Relaxed structures from a DFT study of atomic O adsorbed on Si-terminated CoSi2(111) precovered with 16.1 Si per nm²

They can include metastable forms and reference structures, such as a clean host or a free molecule. Learned potentials proposed many of the starting structures, and made any amorphous part.

A slab (Co36OSi90), relaxed in rev-vdW-DF2 with the first 54 atoms held:
127
Lattice="11.3475 0 0 -5.6737 9.8272 0 0 0 27.5" pbc="T T F"
Si 0 2.184 6
Si 3.783 2.184 6
Si 7.565 2.184 6
Si -1.891 5.46 6
Si 1.891 5.46 6
Si 5.674 5.46 6
Si -3.782 8.735 6
Si 0 8.735 6
Si 3.783 8.735 6
Co 1.891 1.092 6.772
Co 5.674 1.092 6.772
Co 9.456 1.092 6.772
Co 0 4.368 6.772
Co 3.783 4.368 6.772
Co 7.565 4.368 6.772
Co -1.891 7.643 6.772
Co 1.891 7.643 6.772
Co 5.674 7.643 6.772
Si 0 0 7.544
Si 3.783 0 7.544
Si 7.565 0 7.544
Si -1.891 3.276 7.544
Si 1.891 3.276 7.544
Si 5.674 3.276 7.544
Si -3.783 6.552 7.544
Si 0 6.552 7.544
Si 3.783 6.552 7.544
Si 1.891 1.092 9.088
Si 5.674 1.092 9.088
Si 9.456 1.092 9.088
Si 0 4.368 9.088
Si 3.783 4.368 9.088
Si 7.565 4.368 9.088
Si -1.891 7.643 9.088
Si 1.891 7.643 9.088
Si 5.674 7.643 9.088
Co 0 0 9.861
Co 3.783 0 9.861
Co 7.565 0 9.861
Co -1.891 3.276 9.861
Co 1.891 3.276 9.861
Co 5.674 3.276 9.861
Co -3.783 6.552 9.861
Co 0 6.552 9.861
Co 3.783 6.552 9.861
Si 0 2.184 10.633
Si 3.783 2.184 10.633
Si 7.565 2.184 10.633
Si -1.891 5.46 10.633
Si 1.891 5.46 10.633
Si 5.674 5.46 10.633
Si -3.782 8.735 10.633
Si 0 8.735 10.633
Si 3.783 8.735 10.633
Si -1.858 3.272 12.182
Si 1.923 3.256 12.181
Si 5.704 3.256 12.182
Si -3.75 6.54 12.185
Si 0.028 6.54 12.183
Si 3.813 6.535 12.18
Si -5.633 9.799 12.184
Si -1.86 9.805 12.177
Si 1.913 9.799 12.185
Co 0.023 2.167 12.931
Co 3.809 2.168 12.948
Co 7.598 2.169 12.928
Co 1.92 5.445 12.938
Co 5.697 5.446 12.937
Co 3.81 8.714 12.947
Co -1.865 5.462 12.962
Co -3.744 8.716 12.979
Co 0.014 8.714 12.979
Si 1.907 1.085 13.702
Si 5.699 1.084 13.697
Si 9.477 1.074 13.696
Si 0.022 4.359 13.693
Si 3.803 4.357 13.709
Si 7.585 4.359 13.694
Si 1.911 7.626 13.712
Si 5.697 7.627 13.714
Si -1.87 7.628 13.776
Si 0.008 2.163 15.221
Si 3.806 2.175 15.243
Si 7.608 2.167 15.218
Si 1.914 5.442 15.235
Si 5.697 5.445 15.237
Si 3.807 8.702 15.244
Si -1.869 5.461 15.268
Si -3.751 8.714 15.286
Si 0.016 8.714 15.283
Co 1.883 1.108 16.041
Co 5.731 1.113 16.032
Co 9.479 1.061 16.039
Co 0.023 4.338 16.016
Co 7.584 4.34 16.019
Co 3.804 4.355 16.057
Co 1.91 7.619 16.056
Co 5.701 7.619 16.059
Co -1.871 7.603 16.214
Si -1.874 3.251 16.739
Si -1.865 9.815 16.65
Si 1.912 3.286 16.767
Si 5.691 3.285 16.766
Si 0.039 6.504 16.812
Si 3.803 6.537 16.782
Si 7.562 6.504 16.819
Si 1.917 9.803 16.758
Si 5.686 9.803 16.761
Si 0.019 4.303 18.321
Si 7.573 4.296 18.32
Si 9.469 1.041 18.363
Si 1.743 1.204 18.378
Si 5.838 1.192 18.362
Si 3.798 4.358 18.377
Si 1.896 7.606 18.377
Si 5.703 7.608 18.38
Si -1.879 7.365 18.585
Si 3.787 0.338 19.032
Si 9.469 3.23 19.386
Si 0.107 6.369 19.445
Si 3.799 6.541 19.424
Si 1.919 9.785 19.43
Si 5.665 9.787 19.435
Si 1.877 3.332 19.458
Si 5.708 3.319 19.463
Si 7.482 6.359 19.457
O -1.897 8.665 19.695

A slab (Co36OSi90), relaxed in rev-vdW-DF2 with the first 54 atoms held:
127
Lattice="11.3475 0 0 -5.6737 9.8272 0 0 0 27.5" pbc="T T F"
Si 0 2.184 6
Si 3.783 2.184 6
Si 7.565 2.184 6
Si -1.891 5.46 6
Si 1.891 5.46 6
Si 5.674 5.46 6
Si -3.782 8.735 6
Si 0 8.735 6
Si 3.783 8.735 6
Co 1.891 1.092 6.772
Co 5.674 1.092 6.772
Co 9.456 1.092 6.772
Co 0 4.368 6.772
Co 3.783 4.368 6.772
Co 7.565 4.368 6.772
Co -1.891 7.643 6.772
Co 1.891 7.643 6.772
Co 5.674 7.643 6.772
Si 0 0 7.544
Si 3.783 0 7.544
Si 7.565 0 7.544
Si -1.891 3.276 7.544
Si 1.891 3.276 7.544
Si 5.674 3.276 7.544
Si -3.783 6.552 7.544
Si 0 6.552 7.544
Si 3.783 6.552 7.544
Si 1.891 1.092 9.088
Si 5.674 1.092 9.088
Si 9.456 1.092 9.088
Si 0 4.368 9.088
Si 3.783 4.368 9.088
Si 7.565 4.368 9.088
Si -1.891 7.643 9.088
Si 1.891 7.643 9.088
Si 5.674 7.643 9.088
Co 0 0 9.861
Co 3.783 0 9.861
Co 7.565 0 9.861
Co -1.891 3.276 9.861
Co 1.891 3.276 9.861
Co 5.674 3.276 9.861
Co -3.783 6.552 9.861
Co 0 6.552 9.861
Co 3.783 6.552 9.861
Si 0 2.184 10.633
Si 3.783 2.184 10.633
Si 7.565 2.184 10.633
Si -1.891 5.46 10.633
Si 1.891 5.46 10.633
Si 5.674 5.46 10.633
Si -3.782 8.735 10.633
Si 0 8.735 10.633
Si 3.783 8.735 10.633
Si 1.912 3.249 12.182
Si -1.864 3.253 12.185
Si 5.719 3.255 12.184
Si -3.753 6.534 12.18
Si 0.033 6.535 12.182
Si 3.818 6.547 12.185
Si -5.649 9.809 12.183
Si -1.857 9.81 12.181
Si 1.927 9.812 12.177
Co 3.809 2.173 12.931
Co -1.867 5.446 12.937
Co 1.922 5.439 12.928
Co 5.707 5.447 12.947
Co -3.755 8.718 12.938
Co 0.028 8.721 12.948
Co 0.011 2.16 12.962
Co 7.602 2.16 12.979
Co 3.808 8.734 12.979
Si 1.911 1.078 13.693
Si 5.689 1.082 13.702
Si 0.019 4.355 13.694
Si 3.809 4.359 13.696
Si 7.592 4.356 13.714
Si -1.871 7.632 13.709
Si 1.912 7.625 13.697
Si 5.699 7.636 13.712
Si 9.48 1.081 13.777
Si 3.805 2.187 15.221
Si -1.865 5.447 15.237
Si 1.929 5.431 15.218
Si 5.716 5.455 15.244
Si -3.755 8.725 15.235
Si 0.02 8.719 15.243
Si 0.01 2.164 15.268
Si 7.6 2.167 15.286
Si 3.81 8.733 15.283
Co 1.93 1.087 16.016
Co 5.657 1.09 16.041
Co 0.034 4.364 16.019
Co 3.821 4.364 16.039
Co 1.903 7.584 16.032
Co 7.601 4.356 16.059
Co -1.868 7.631 16.057
Co 5.706 7.64 16.056
Co 9.502 1.095 16.215
Si 1.923 3.273 16.739
Si 1.916 9.81 16.651
Si -1.85 3.302 16.819
Si 5.702 3.278 16.761
Si -3.758 6.541 16.783
Si 0.002 6.532 16.766
Si 3.817 6.541 16.757
Si -5.612 9.817 16.812
Si -1.889 9.804 16.767
Si 1.959 1.109 18.321
Si 0.068 4.398 18.32
Si 5.505 1.166 18.377
Si 3.835 4.384 18.363
Si 7.612 4.361 18.38
Si 1.889 7.453 18.36
Si -1.873 7.636 18.378
Si 5.711 7.659 18.377
Si 9.705 1.222 18.584
Si 1.601 9.655 19.035
Si 0.213 0 19.445
Si 1.939 3.288 19.386
Si 5.706 3.304 19.435
Si -3.763 6.544 19.424
Si 3.835 6.551 19.43
Si -1.764 3.446 19.457
Si -0.018 6.502 19.464
Si -1.946 9.813 19.459
O 8.569 0.59 19.695
